Relaxed point defects in SnBe2O4 (R-3)

Each is one defect in a periodic cell, named by the atoms that it adds and removes. Nearby atoms may have rearranged, and its site needn't be the most stable one. Unless it was free, the lattice is the bulk crystal's, which may come from another functional.

One interstitial Sn atom (Be24O48Sn13, charge +3, atomic moments summing to 0.9 μB), loosely relaxed in r2SCAN:
85
Lattice="6.5686 -3.7924 5.8613 -6.5686 -3.7924 5.8613 0 -7.5848 -5.8613" pbc="T T T"
Sn 0.012 -7.598 -4.936
O -1.628 -8.833 -3.731
O 1.902 -8.392 -3.729
O -0.249 -5.555 -3.729
Be -1.418 -9.729 -2.173
Be 2.573 -7.761 -2.172
Be -1.128 -5.29 -2.173
O 0.148 -9.933 -1.931
O -2.086 -6.545 -1.932
O 1.964 -6.303 -1.932
O -2.067 -8.949 -0.944
O 2.221 -8.714 -0.944
O -0.128 -5.119 -0.944
Be 1.205 -9.937 -0.714
Be -2.619 -7.457 -0.714
Be 1.44 -5.386 -0.714
O 4.519 -10.279 0.543
O -4.572 -10.154 0.543
O 0.08 -2.35 0.542
O 0.428 -9.73 0.749
O -2.052 -6.887 0.749
O 1.65 -6.163 0.75
Be -3.78 -11.761 0.752
O -2.226 -11.551 0.752
Sn -1.532 -9.721 0.754
Be 5.513 -8.787 0.753
Sn 2.624 -7.864 0.753
O 4.555 -7.546 0.753
Sn -1.065 -5.194 0.753
O -2.305 -3.679 0.753
Be -1.707 -2.23 0.752
O 1.873 -11.491 2.184
Be 1.035 -10.124 2.172
O -4.299 -7.257 2.185
Be -2.695 -7.217 2.173
Be 1.688 -5.441 2.173
O 2.455 -4.032 2.185
Sn 3.703 -10.96 2.271
Sn -4.757 -9.11 2.27
Sn 1.078 -2.708 2.269
O 2.361 -8.983 2.397
O -2.37 -8.935 2.398
O 0.037 -4.859 2.398
O -0.021 -10.102 3.417
O 2.193 -6.366 3.418
O -2.147 -6.314 3.418
Sn -1.121 -12.762 3.64
O -2.399 -11.293 3.61
O 4.416 -7.829 3.608
Sn 5.052 -5.988 3.639
Sn -3.908 -4.027 3.641
O -1.994 -3.656 3.607
O 1.685 -13.696 3.664
Be -1.677 -9.848 3.692
Be 2.804 -7.927 3.692
O -6.118 -5.999 3.663
Be -1.102 -5.003 3.692
O 4.457 -3.086 3.663
Be 1.586 -12.911 5.059
O 2.331 -11.484 5.115
Sn 1.064 -9.983 5.088
O -1.73 -9.089 5.108
O 2.175 -8.352 5.109
O -4.522 -7.66 5.116
Sn -2.59 -7.311 5.089
Be -5.388 -6.303 5.058
Sn 1.549 -5.484 5.09
O -0.419 -5.333 5.109
O 2.218 -3.637 5.113
Be 3.827 -3.567 5.057
O -0.06 -12.643 5.32
O 4.42 -5.126 5.319
O -4.335 -5.006 5.318
Be -1.421 -9.804 6.577
Be 2.639 -7.726 6.578
Be -1.193 -5.245 6.578
O 0.159 -10.037 6.802
O -2.183 -6.499 6.802
O 2.05 -6.24 6.801
O -1.933 -8.936 7.808
O 2.142 -8.603 7.81
O -0.185 -5.232 7.809
Be 1.184 -9.858 8.035
Be -2.539 -7.478 8.034
Be 1.381 -5.441 8.034

O in place of one Be atom (Be23O49Sn12, charge +2), loosely relaxed in r2SCAN:
84
Lattice="6.5686 -3.7924 5.8613 -6.5686 -3.7924 5.8613 0 -7.5848 -5.8613" pbc="T T T"
O 1.789 -8.045 -3.525
Be -1.408 -9.818 -2.193
Be -1.237 -5.256 -2.193
Be 2.604 -7.706 -2.122
O 0.186 -9.953 -2.005
O -2.225 -6.507 -2.026
O 2.076 -6.242 -1.836
O -2.02 -8.887 -1.029
O 2.211 -8.664 -0.932
Be -2.707 -7.433 -0.862
O -0.197 -5.3 -0.95
Be 1.231 -9.929 -0.779
Be 1.393 -5.451 -0.651
O -0.01 -2.556 0.447
O 4.371 -10.149 0.481
O -4.142 -9.778 0.567
O -3.578 -11.207 0.672
O 0.453 -9.763 0.726
Be 5.466 -8.883 0.736
O 4.568 -7.523 0.673
O -2.036 -6.981 0.747
Be -1.644 -2.269 0.733
O -2.317 -11.171 0.776
Sn -1.356 -9.075 0.77
Sn 2.649 -7.862 0.787
O 1.646 -6.154 0.794
Sn -1.054 -5.199 0.792
O -2.344 -3.747 0.784
Sn 3.951 -11.155 2.128
O 2.309 -3.819 2.128
Sn 1.053 -2.307 2.098
O 2.023 -11.469 2.186
Be 1.132 -10.121 2.185
O 6.135 -9.195 2.189
O -4.397 -7.416 2.194
Be 1.618 -5.324 2.188
O -1.698 -1.524 2.173
Be -2.803 -7.278 2.253
Sn -5.06 -9.249 2.361
O 2.199 -8.833 2.444
O -2.228 -8.846 2.498
O -0.024 -5.049 2.463
O 0 -10.15 3.415
O -2.216 -6.331 3.429
O 2.284 -6.235 3.41
O -2.365 -11.287 3.531
Sn 4.926 -5.931 3.636
Sn -3.869 -4.143 3.644
O 1.789 -13.75 3.688
Sn -1.108 -12.779 3.68
Be -1.645 -9.789 3.687
Be 2.74 -7.885 3.677
O 4.345 -7.791 3.657
Be -1.061 -5.126 3.737
O 4.442 -3.087 3.656
O -1.957 -3.756 3.801
Be 1.581 -12.858 4.974
Be -5.538 -6.393 5.013
O 2.293 -11.446 5.096
Sn 1.033 -9.923 5.08
O -1.771 -9.008 5.104
O 2.118 -8.284 5.111
O -4.671 -7.75 5.113
Sn -2.781 -7.251 5.114
Sn 1.692 -5.451 5.123
O -4.224 -5.376 5.137
O 2.221 -3.588 5.125
Be 3.829 -3.502 5.094
O -0.312 -5.477 5.153
O -0.012 -12.67 5.326
O 4.274 -5.151 5.348
Be -1.474 -9.755 6.548
Be 2.614 -7.756 6.598
Be -0.852 -5.691 6.6
O 0.115 -9.961 6.785
O -2.132 -6.495 6.813
O 2.024 -6.28 6.85
O -2.075 -8.914 7.781
O 2.147 -8.7 7.802
O -0.113 -5.253 7.867
Be 1.121 -9.937 8.037
Be -2.653 -7.435 8.037
Be 1.492 -5.412 8.081
O 0.326 -9.831 9.478

O in place of one Be atom (Be23O49Sn12, charge -2), loosely relaxed in r2SCAN:
84
Lattice="6.5686 -3.7924 5.8613 -6.5686 -3.7924 5.8613 0 -7.5848 -5.8613" pbc="T T T"
O 1.932 -7.989 -3.505
Be -1.361 -9.781 -2.211
Be -1.188 -5.299 -2.23
O 0.219 -9.948 -2.079
Be 2.574 -7.672 -2.073
O -2.164 -6.563 -2.057
O 2.019 -6.211 -1.813
O -1.907 -8.895 -0.973
O 2.137 -8.637 -0.893
O -0.23 -5.322 -0.918
Be 1.143 -9.876 -0.756
Be -2.604 -7.463 -0.779
Be 1.353 -5.458 -0.639
O -3.546 -10.753 0.119
O -4.707 -9.918 0.345
O 4.324 -10.088 0.516
O 0.025 -2.435 0.485
Sn -1.652 -9.93 0.689
O 0.36 -9.69 0.694
Be 5.496 -8.816 0.7
O -2.205 -6.867 0.719
Be -1.605 -2.214 0.748
Sn 2.682 -7.87 0.795
O 4.591 -7.453 0.825
O 1.687 -6.164 0.815
Sn -1.098 -5.249 0.812
O -2.281 -3.705 0.753
O -1.418 -11.73 1.399
O 1.852 -11.475 2.126
Sn 3.793 -11.141 2.133
Be 1.007 -10.061 2.111
Be -2.791 -7.358 2.142
Sn 1.19 -2.175 2.079
O 6.211 -9.156 2.156
O -4.411 -7.431 2.207
Be 1.617 -5.308 2.177
O 2.29 -3.814 2.158
O -1.768 -1.475 2.176
Sn -4.946 -9.362 2.273
O -2.415 -9.02 2.331
O 2.201 -8.861 2.453
O -0.009 -5.126 2.454
Sn -1.151 -12.596 3.388
O -0.058 -10.062 3.395
O -2.123 -6.46 3.377
O 2.304 -6.242 3.432
Sn 4.917 -5.972 3.637
O 4.33 -2.9 3.627
O 1.953 -13.616 3.657
Be -1.752 -9.757 3.717
Be 2.741 -7.914 3.717
O 4.341 -7.837 3.678
Be -1.042 -5.192 3.72
O -1.88 -3.783 3.811
O -2.412 -11.203 3.882
Sn -3.829 -4.022 3.89
Be 1.517 -12.774 4.921
O 2.328 -11.399 5.013
Be -5.535 -6.423 5.022
Sn 1.009 -9.955 5.07
O -1.804 -8.947 5.112
Sn -2.858 -7.207 5.081
O -4.218 -5.502 5.097
O -0.296 -5.523 5.141
Sn 1.675 -5.421 5.129
O 2.202 -3.553 5.146
Be 3.818 -3.383 5.052
O -0.095 -12.474 5.157
O 2.118 -8.305 5.151
O -4.718 -7.79 5.201
O 4.342 -5.068 5.314
Be -1.463 -9.676 6.571
Be 2.672 -7.743 6.681
Be -0.939 -5.542 6.657
O 0.149 -9.85 6.803
O -2.19 -6.529 6.777
O 2.205 -6.221 6.808
O -2.049 -8.862 7.831
O 0.007 -5.918 7.932
O 2.207 -8.601 7.969
Be -2.659 -7.386 8.043
Be 1.19 -9.892 8.087
Be 1.504 -5.536 8.068
O 0.305 -9.882 9.491

O in place of one Be atom (Be23O49Sn12, charge -4), loosely relaxed in r2SCAN:
84
Lattice="6.5686 -3.7924 5.8613 -6.5686 -3.7924 5.8613 0 -7.5848 -5.8613" pbc="T T T"
O -1.814 -8.957 -3.551
Be -1.208 -5.12 -2.298
Be -1.424 -9.671 -2.08
O 3.041 -9.29 -1.993
O -2.014 -6.501 -1.961
O 0.175 -9.944 -1.928
O 2.07 -6.016 -1.691
O -0.288 -4.804 -1.095
O 2.191 -8.833 -0.885
O -1.839 -8.852 -0.745
Be -2.486 -7.398 -0.686
Be 1.25 -5.101 -0.736
Be 1.125 -10.08 -0.623
O 4.446 -10.318 0.439
O -4.152 -9.897 0.494
O -2.341 -11.726 0.648
Be -3.967 -11.545 0.624
Be 5.562 -9.025 0.619
Sn 2.69 -7.536 0.678
O -2.234 -6.596 0.724
O 0.041 -2.46 0.673
O 0.348 -9.92 0.794
O 1.033 -5.723 0.75
Sn -0.921 -5.09 0.793
Be -1.621 -2.204 0.919
Sn -1.674 -9.898 0.954
O -2.303 -3.676 0.97
O -4.904 -11.706 1.907
O 6.195 -9.161 2.099
Be -2.789 -7.202 2.116
O 1.897 -11.555 2.164
Sn 3.78 -10.968 2.223
Be 1.172 -10.098 2.175
O -4.383 -7.546 2.193
Be 1.382 -5.261 2.24
Sn -4.979 -9.527 2.32
O 2.29 -3.892 2.253
Sn 1.251 -2.207 2.319
O 2.505 -9.127 2.423
O -1.918 -8.532 2.414
O -0.145 -4.946 2.686
O -1.958 -10.873 3.077
O 4.348 -7.648 3.423
O 2.041 -6.353 3.355
O 0.257 -9.795 3.488
Be 2.799 -7.912 3.541
O -2.431 -6.14 3.513
Be -1.349 -9.535 3.593
O -6.176 -5.977 3.648
Sn 5.005 -5.781 3.633
Sn -3.848 -4.14 3.594
O 4.642 -3.555 3.635
Sn -1.434 -12.657 3.786
Be -1.158 -4.96 3.852
O -2.007 -3.605 3.861
Be 1.683 -12.954 5.024
O 2.44 -11.485 4.997
Sn 1.284 -9.944 5.131
O -1.604 -8.96 5.065
O 2.301 -8.261 5.102
Sn -2.699 -7.341 5.073
Sn 1.519 -5.594 5.115
Be 3.84 -3.692 5.113
O 0.029 -12.828 5.207
O -4.614 -7.448 5.225
Be -5.538 -6.151 5.178
O -0.468 -5.47 5.24
O 2.174 -3.753 5.17
O -4.53 -4.867 5.295
O 4.258 -5.296 5.428
O -1.848 -11.459 6.033
Be -1.366 -9.907 6.414
Be 2.702 -7.746 6.626
Be -1.269 -5.353 6.7
O 0.204 -10.018 6.757
O -2.243 -6.628 6.839
O 1.879 -6.371 6.858
O -2.121 -9.14 7.63
O 2.152 -8.749 7.784
Be -2.663 -7.628 8.002
O -0.314 -5.345 7.998
Be 1.196 -10.06 8.062
Be 1.318 -5.47 8.118
O 1.852 -6.162 9.495

O in place of one Be atom (Be23O49Sn12, charge +1, atomic moments summing to 0.9 μB), loosely relaxed in r2SCAN:
84
Lattice="6.5686 -3.7924 5.8613 -6.5686 -3.7924 5.8613 0 -7.5848 -5.8613" pbc="T T T"
O 1.741 -7.949 -3.517
Be -1.401 -9.84 -2.199
Be -1.228 -5.261 -2.193
Be 2.594 -7.695 -2.124
O 0.188 -9.983 -2.012
O -2.231 -6.501 -2.036
O 2.125 -6.22 -1.797
O -1.999 -8.873 -1.049
O 2.205 -8.671 -0.938
Be -2.703 -7.429 -0.869
O -0.205 -5.339 -0.94
Be 1.224 -9.938 -0.791
Be 1.393 -5.459 -0.639
O -3.486 -11.115 0.509
O 4.372 -10.146 0.483
O -4.067 -9.715 0.529
O -0.012 -2.545 0.458
O -2.212 -11.106 0.745
O 0.466 -9.75 0.727
O 4.57 -7.519 0.697
O -2.062 -6.976 0.742
Be -1.635 -2.272 0.733
Sn -1.351 -9.066 0.763
Be 5.476 -8.875 0.751
Sn 2.652 -7.868 0.779
O 1.65 -6.165 0.814
Sn -1.057 -5.2 0.797
O -2.348 -3.745 0.765
Sn 3.945 -11.155 2.128
O 2.284 -3.778 2.149
Sn 1.07 -2.212 2.094
O 2.016 -11.476 2.18
Be 1.132 -10.118 2.186
O 6.144 -9.209 2.194
O -4.423 -7.5 2.207
Be 1.612 -5.302 2.19
O -1.7 -1.521 2.168
Sn -5.045 -9.39 2.338
Be -2.828 -7.308 2.259
O 2.201 -8.833 2.449
O -2.202 -8.842 2.501
O -0.03 -5.089 2.468
O 0 -10.151 3.419
O -2.224 -6.349 3.424
O 2.29 -6.223 3.42
O -2.362 -11.283 3.569
Sn 4.923 -5.931 3.629
O 1.792 -13.759 3.691
Sn -1.112 -12.765 3.693
Be -1.661 -9.785 3.701
Be 2.744 -7.883 3.679
O 4.347 -7.795 3.663
Be -1.079 -5.129 3.728
Sn -3.882 -4.172 3.659
O 4.441 -3.079 3.662
O -1.971 -3.766 3.757
Be 1.607 -12.855 4.98
Be -5.531 -6.414 5.015
O 2.293 -11.425 5.063
Sn 1.026 -9.92 5.088
O -1.773 -8.983 5.113
O 2.108 -8.277 5.111
Sn -2.829 -7.232 5.116
Sn 1.675 -5.454 5.128
O -4.24 -5.423 5.119
O 2.223 -3.595 5.144
Be 3.829 -3.503 5.096
O -4.697 -7.774 5.173
O -0.327 -5.465 5.158
O 0.001 -12.677 5.337
O 4.284 -5.147 5.347
Be -1.484 -9.742 6.549
Be 2.613 -7.768 6.609
Be -0.883 -5.663 6.604
O 0.11 -9.965 6.789
O -2.152 -6.481 6.817
O 2.014 -6.291 6.853
O -2.083 -8.898 7.786
O 2.156 -8.738 7.804
O -0.118 -5.261 7.874
Be 1.127 -9.994 8.043
Be -2.674 -7.419 8.042
Be 1.487 -5.425 8.087
O 0.315 -9.867 9.474

O in place of one Be atom (Be23O49Sn12, charge -1, atomic moments summing to 0.9 μB), loosely relaxed in r2SCAN:
84
Lattice="6.5686 -3.7924 5.8613 -6.5686 -3.7924 5.8613 0 -7.5848 -5.8613" pbc="T T T"
O 1.916 -7.978 -3.508
Be -1.357 -9.812 -2.213
Be -1.203 -5.293 -2.199
O 0.223 -9.961 -2.057
Be 2.559 -7.668 -2.073
O -2.171 -6.569 -2.018
O 2.024 -6.206 -1.791
O -1.915 -8.921 -0.957
O 2.145 -8.64 -0.891
O -0.223 -5.295 -0.915
Be 1.186 -9.903 -0.764
Be -2.629 -7.474 -0.763
Be 1.36 -5.428 -0.628
O -3.521 -10.591 0.077
O -4.747 -10.002 0.357
O 4.35 -10.104 0.502
O 0.033 -2.444 0.486
O 0.426 -9.746 0.716
Be 5.473 -8.828 0.707
O -2.19 -6.889 0.725
O -2.293 -3.709 0.748
Be -1.596 -2.228 0.747
Sn -1.556 -9.828 0.75
Sn 2.669 -7.85 0.796
O 4.579 -7.465 0.812
O 1.681 -6.143 0.817
Sn -1.101 -5.247 0.809
O -1.666 -11.704 1.283
Sn 3.892 -11.132 2.136
Be 1.088 -10.087 2.14
Sn 1.176 -2.174 2.084
O 1.956 -11.471 2.157
O 6.179 -9.183 2.168
O -4.417 -7.458 2.188
Be -2.797 -7.346 2.154
Be 1.614 -5.297 2.184
O 2.297 -3.801 2.156
O -1.737 -1.493 2.184
Sn -4.984 -9.366 2.308
O -2.369 -8.984 2.37
O 2.204 -8.85 2.453
O -0.016 -5.112 2.455
Sn -1.178 -12.601 3.438
O -0.039 -10.129 3.391
O -2.162 -6.423 3.381
O 2.287 -6.246 3.434
O 1.874 -13.688 3.648
Sn 4.933 -5.974 3.647
O 4.371 -2.934 3.627
Be -1.742 -9.749 3.734
Be 2.736 -7.908 3.712
O 4.34 -7.832 3.679
Be -1.052 -5.166 3.711
Sn -3.841 -4.081 3.795
O -1.907 -3.772 3.776
O -2.422 -11.19 3.865
Be 1.465 -12.818 4.904
Be -5.52 -6.391 5.035
O 2.315 -11.472 5.051
Sn 1.022 -9.993 5.075
O -1.785 -8.943 5.117
O 2.118 -8.338 5.136
Sn -2.835 -7.202 5.089
O -0.318 -5.476 5.132
Sn 1.656 -5.43 5.126
O 2.227 -3.569 5.136
Be 3.842 -3.421 5.058
O -0.112 -12.51 5.179
O -4.699 -7.758 5.179
O -4.206 -5.434 5.15
O 4.352 -5.079 5.326
Be -1.465 -9.692 6.573
Be 2.663 -7.76 6.641
Be -0.993 -5.471 6.61
O 0.14 -9.893 6.796
O -2.144 -6.55 6.79
O 2.16 -6.249 6.804
O -2.05 -8.881 7.834
O 2.198 -8.65 7.906
O -0.001 -5.649 7.874
Be -2.652 -7.404 8.046
Be 1.173 -9.923 8.066
Be 1.541 -5.485 8.061
O 0.328 -9.862 9.491

O in place of one Be atom (Be23O49Sn12, charge -3, atomic moments summing to 0.8 μB), loosely relaxed in r2SCAN:
84
Lattice="6.5686 -3.7924 5.8613 -6.5686 -3.7924 5.8613 0 -7.5848 -5.8613" pbc="T T T"
O -1.781 -8.993 -3.578
Be -1.209 -5.155 -2.273
Be -1.429 -9.71 -2.096
O -2.108 -6.491 -1.981
O 0.161 -9.982 -1.928
O 3.008 -9.274 -1.909
O 2.145 -6.033 -1.711
O -0.231 -4.96 -1.058
O 2.104 -8.796 -0.854
O -1.881 -8.871 -0.788
Be -2.546 -7.421 -0.7
Be 1.326 -5.164 -0.736
Be 1.09 -10.091 -0.614
O 4.423 -10.269 0.431
O 4.645 -7.605 0.39
O -4.189 -9.903 0.482
O -2.337 -11.715 0.632
Be -3.971 -11.55 0.62
Be 5.521 -8.981 0.653
Sn 2.652 -7.561 0.674
O -2.221 -6.653 0.72
O 0.059 -2.483 0.659
O 0.322 -9.895 0.789
O 1.224 -5.89 0.77
Sn -0.921 -5.153 0.778
Sn -1.688 -9.887 0.925
O -2.272 -3.701 0.889
Be -1.589 -2.231 0.879
O 4.42 -5.316 1.824
O -4.896 -11.715 1.911
O 6.184 -9.193 2.128
Be -2.8 -7.229 2.123
O 1.929 -11.467 2.194
Sn 3.84 -11.025 2.18
Be 1.163 -10.023 2.159
O -4.394 -7.547 2.201
O 2.294 -3.865 2.248
Sn -4.972 -9.532 2.321
O 2.433 -8.909 2.304
Be 1.45 -5.26 2.251
Sn 1.23 -2.203 2.325
O -1.979 -8.597 2.428
O -0.118 -4.992 2.611
O -1.924 -10.946 3.119
O 2.105 -6.305 3.374
O 0.264 -9.734 3.471
O 4.367 -7.67 3.513
O -2.399 -6.186 3.484
O 1.815 -13.708 3.646
Be -1.362 -9.585 3.609
Be 2.793 -7.863 3.571
Sn -3.886 -4.103 3.601
O 4.645 -3.443 3.617
Sn -1.396 -12.744 3.7
O -6.172 -6.001 3.663
Sn 5.006 -5.802 3.652
Be -1.161 -5.003 3.794
O -2.01 -3.642 3.798
Be 1.642 -12.925 5.046
O 2.392 -11.471 5.037
O -1.609 -8.994 5.091
O 2.254 -8.243 5.103
Sn -2.689 -7.353 5.055
Sn 1.532 -5.587 5.136
Be 3.816 -3.628 5.091
O -0.038 -12.736 5.217
Sn 1.23 -9.933 5.152
O -4.607 -7.488 5.242
Be -5.52 -6.178 5.183
O -0.452 -5.47 5.189
O 2.165 -3.737 5.185
O -4.517 -4.889 5.293
O 4.295 -5.235 5.413
Be -1.388 -9.874 6.481
Be 2.722 -7.742 6.619
Be -1.251 -5.343 6.644
O 0.181 -10.001 6.798
O -2.227 -6.617 6.815
O 1.97 -6.318 6.878
O 2.158 -8.735 7.785
O -0.26 -5.327 7.916
Be -2.663 -7.592 7.993
Be 1.2 -10.059 8.073
Be 1.351 -5.417 8.11

O in place of one Be atom (Be23O49Sn12, charge -5, atomic moments summing to 0.8 μB), loosely relaxed in r2SCAN:
84
Lattice="6.5686 -3.7924 5.8613 -6.5686 -3.7924 5.8613 0 -7.5848 -5.8613" pbc="T T T"
O 1.446 -7.742 -3.961
O -1.818 -9.001 -3.538
Be -1.16 -5.137 -2.214
Be -1.371 -9.714 -2.093
O -2.009 -6.495 -2.007
O 0.203 -9.975 -1.95
O -0.152 -5.13 -0.933
O -1.803 -8.871 -0.788
O 2.018 -8.609 -0.814
Be -2.472 -7.408 -0.725
Be 1.146 -9.886 -0.621
Be 1.404 -5.182 -0.607
O 4.584 -10.279 0.477
O -4.028 -9.852 0.535
O 4.634 -7.627 0.457
Be -4.003 -11.533 0.678
Sn 2.695 -7.708 0.711
O -2.264 -6.599 0.689
O -0.038 -2.522 0.72
O 0.307 -9.948 0.802
O 1.583 -6.078 0.807
Sn -1.071 -5.039 0.783
Sn -1.714 -9.916 0.925
O -2.432 -3.662 0.926
Be -1.684 -2.215 0.926
O 4.242 -5.485 1.772
O 1.96 -11.509 2.139
Be 1.134 -10.103 2.149
Be -2.774 -7.178 2.111
Sn 3.863 -11.022 2.19
O 6.228 -9.058 2.219
O -4.385 -7.49 2.171
Sn -4.951 -9.47 2.328
O 2.42 -8.879 2.339
Be 1.494 -5.389 2.267
O 2.147 -3.977 2.277
Sn 1.293 -2.144 2.319
O -1.829 -8.44 2.386
O -0.145 -5.235 2.504
O -2.055 -10.741 2.878
Sn -1.65 -12.604 3.532
O 0.271 -9.897 3.466
Be -1.303 -9.523 3.52
O 2.105 -6.358 3.521
O -2.464 -6.184 3.556
Sn 4.886 -5.751 3.616
O 1.793 -13.741 3.692
O 4.361 -7.696 3.734
O -6.278 -6.07 3.727
Sn -3.834 -4.123 3.708
O -1.942 -3.667 3.701
O 4.628 -3.675 3.654
Be 2.756 -7.93 3.755
Be -1.127 -5.07 3.773
O -4.201 -9.503 4.146
O 2.545 -11.484 4.915
O -1.554 -9.112 5.04
Sn -2.79 -7.584 4.969
Be 1.765 -12.887 5.075
O -0.356 -5.369 5.132
Be 3.94 -3.647 5.143
Sn 1.1 -10.222 5.221
O 2.171 -8.48 5.181
Be -5.621 -6.163 5.232
Sn 1.628 -5.388 5.197
O 2.285 -3.55 5.187
O 0.257 -12.386 5.446
O -4.678 -7.436 5.411
O -4.666 -4.823 5.358
O 4.19 -5.261 5.501
O -2.369 -4.178 6.345
Be -0.924 -12.68 6.526
Be -1.424 -9.876 6.52
Be -1.272 -5.417 6.53
Be 2.536 -7.81 6.64
O -2.067 -6.816 6.622
O 0.13 -9.933 6.896
O 1.826 -6.365 6.867
O 2.084 -8.706 7.915
O -0.324 -5.279 7.887
Be -2.853 -7.267 8.055
Be 1.274 -5.468 8.135
Be 1.139 -10.019 8.15
O -3.294 -5.691 8.438

O in place of one Sn atom (Be24O49Sn11, charge -2), loosely relaxed in r2SCAN:
84
Lattice="6.5686 -3.7924 5.8613 -6.5686 -3.7924 5.8613 0 -7.5848 -5.8613" pbc="T T T"
O 2.08 -8.41 -3.617
Be -1.287 -5.205 -2.285
Be 2.579 -7.686 -2.153
Be -1.362 -9.701 -2.101
O -2.11 -6.554 -1.985
O 1.85 -6.269 -1.975
O 0.263 -9.771 -1.833
O -0.273 -4.898 -1.146
O -1.972 -8.865 -0.88
O 2.487 -8.603 -0.771
Be 1.281 -5.329 -0.778
Be -2.608 -7.401 -0.689
Be 1.294 -9.885 -0.548
O 4.509 -7.699 0.338
O 3.033 -7.844 0.372
O 4.456 -10.358 0.513
O 0.078 -2.517 0.518
O -4.326 -10.071 0.567
Be 5.428 -9.076 0.669
O -2.096 -6.738 0.741
O 1.088 -5.88 0.711
Sn -0.843 -5.18 0.748
Be -3.841 -11.715 0.84
O -2.198 -11.626 0.799
Sn -1.56 -9.775 0.783
O 0.417 -9.849 0.817
O -2.224 -3.741 0.818
Be -1.567 -2.278 0.773
O 6.105 -9.111 2.118
Be -2.698 -7.222 2.142
Be 1.558 -5.344 2.128
O 2.419 -3.939 2.131
O 1.98 -11.497 2.188
Sn 3.89 -11.175 2.21
Be 1.06 -10.17 2.248
Sn -5.061 -9.174 2.178
O -4.331 -7.359 2.174
O -1.663 -1.505 2.233
Sn 1.05 -2.547 2.273
O -2.137 -8.813 2.424
O -0.011 -4.679 2.584
O 1.898 -9.109 3.034
O 4.205 -7.807 3.441
O 2.087 -6.275 3.364
O -2.197 -6.244 3.443
O -2.461 -11.2 3.516
O -0.147 -10.475 3.505
Be 2.601 -7.843 3.618
O -6.152 -5.984 3.618
Sn 5.01 -6.046 3.613
O 1.824 -13.689 3.704
Sn -1.106 -12.61 3.689
Be -1.679 -9.822 3.667
Sn -3.855 -4.068 3.709
Be -1.045 -4.948 3.784
O -1.958 -3.632 3.864
Sn 1.215 -9.844 4.895
O -4.564 -7.64 5.042
Be 1.631 -12.933 5.119
O 2.343 -11.449 5.147
O -1.743 -9.031 5.063
Sn -2.657 -7.281 5.077
Be -5.459 -6.287 5.09
Sn 1.649 -5.497 5.135
O 2.249 -3.611 5.109
Be 3.885 -3.546 5.061
O 2.118 -8.083 5.249
O -0.34 -5.374 5.18
O -0.02 -12.807 5.343
O 4.346 -5.213 5.284
O -4.321 -5.047 5.369
Be -1.411 -9.802 6.461
O 0.193 -10.007 6.639
Be -1.129 -5.297 6.626
Be 2.732 -7.679 6.661
O -2.096 -6.569 6.788
O 2.158 -6.179 6.895
O -1.964 -8.998 7.761
O 2.161 -8.608 7.86
O -0.132 -5.307 7.872
Be 1.19 -9.892 7.961
Be -2.56 -7.47 8.04
Be 1.454 -5.423 8.101
O -2.081 -6.812 9.509

O in place of one Sn atom (Be24O49Sn11, charge -4), loosely relaxed in r2SCAN:
84
Lattice="6.5686 -3.7924 5.8613 -6.5686 -3.7924 5.8613 0 -7.5848 -5.8613" pbc="T T T"
O -0.316 -5.503 -3.702
Be -1.212 -5.212 -2.317
Be -1.48 -9.853 -2.19
O -2.095 -6.527 -2.01
O 2.009 -6.221 -1.675
O 2.08 -8.985 -1.435
Be 2.762 -7.62 -1.13
O -0.29 -4.866 -1.109
O -1.973 -8.865 -0.986
Be 1.186 -10.094 -0.718
Be -2.602 -7.4 -0.745
Be 1.285 -5.207 -0.702
O -4.107 -9.877 0.424
O 4.402 -10.278 0.5
Be -3.849 -11.538 0.645
O 0.371 -9.861 0.725
Sn -1.612 -9.738 0.712
O 3.241 -7.558 0.726
O 4.729 -7.554 0.666
O -2.103 -6.849 0.75
O 1.102 -5.799 0.737
O 0.166 -2.439 0.719
O -2.209 -11.602 0.841
Be 5.519 -9.034 0.753
Sn -0.868 -5.237 0.79
O -2.214 -3.755 0.768
Be -1.472 -2.285 0.812
O -4.802 -11.663 1.894
Be 1.044 -10.118 2.146
O 1.949 -11.45 2.179
Sn 3.871 -11.151 2.185
O -4.382 -7.58 2.195
Be -2.776 -7.342 2.176
Be 1.47 -5.197 2.16
O 2.332 -3.76 2.213
O -1.769 -1.515 2.228
Sn -4.899 -9.553 2.293
O -2.197 -8.951 2.447
Be 2.824 -7.698 2.546
Sn 1.283 -2.101 2.527
O -0.127 -4.997 2.648
O 1.954 -9.004 2.835
O 2.23 -6.217 3.177
O 4.295 -7.807 3.271
O -0.108 -10.368 3.442
O -2.267 -6.38 3.453
O -6.111 -5.951 3.646
Sn 5.043 -6.039 3.613
Sn -4.041 -4.077 3.64
O 1.756 -13.641 3.682
Sn -1.102 -12.708 3.746
Be -1.645 -9.873 3.723
O 4.478 -3.079 3.689
Be -1.154 -5.064 3.796
O -2.133 -3.749 3.833
O -2.422 -11.279 3.882
O 0.029 -2.604 3.942
Sn 1.264 -9.68 4.764
O 2.352 -11.325 5.026
Sn 1.605 -5.793 5.049
Be 1.673 -12.815 5.112
O -1.666 -9.018 5.099
O -4.573 -7.553 5.138
Sn -2.653 -7.319 5.136
O 2.197 -3.863 5.145
Be 3.815 -3.62 5.092
Be -5.462 -6.221 5.24
O -0.403 -5.507 5.203
O 1.913 -7.908 5.323
O 4.462 -5.222 5.317
O 0.019 -12.809 5.38
O -4.361 -4.963 5.352
Be -1.288 -9.786 6.518
O 0.308 -9.971 6.581
Be -1.172 -5.291 6.646
Be 2.729 -7.664 6.684
O -2.191 -6.518 6.844
O 2.162 -6.175 6.946
O -1.903 -8.91 7.781
O 2.242 -8.742 7.8
Be 1.252 -10.05 7.906
O -0.171 -5.292 7.893
Be -2.621 -7.462 8.084
Be 1.436 -5.367 8.069
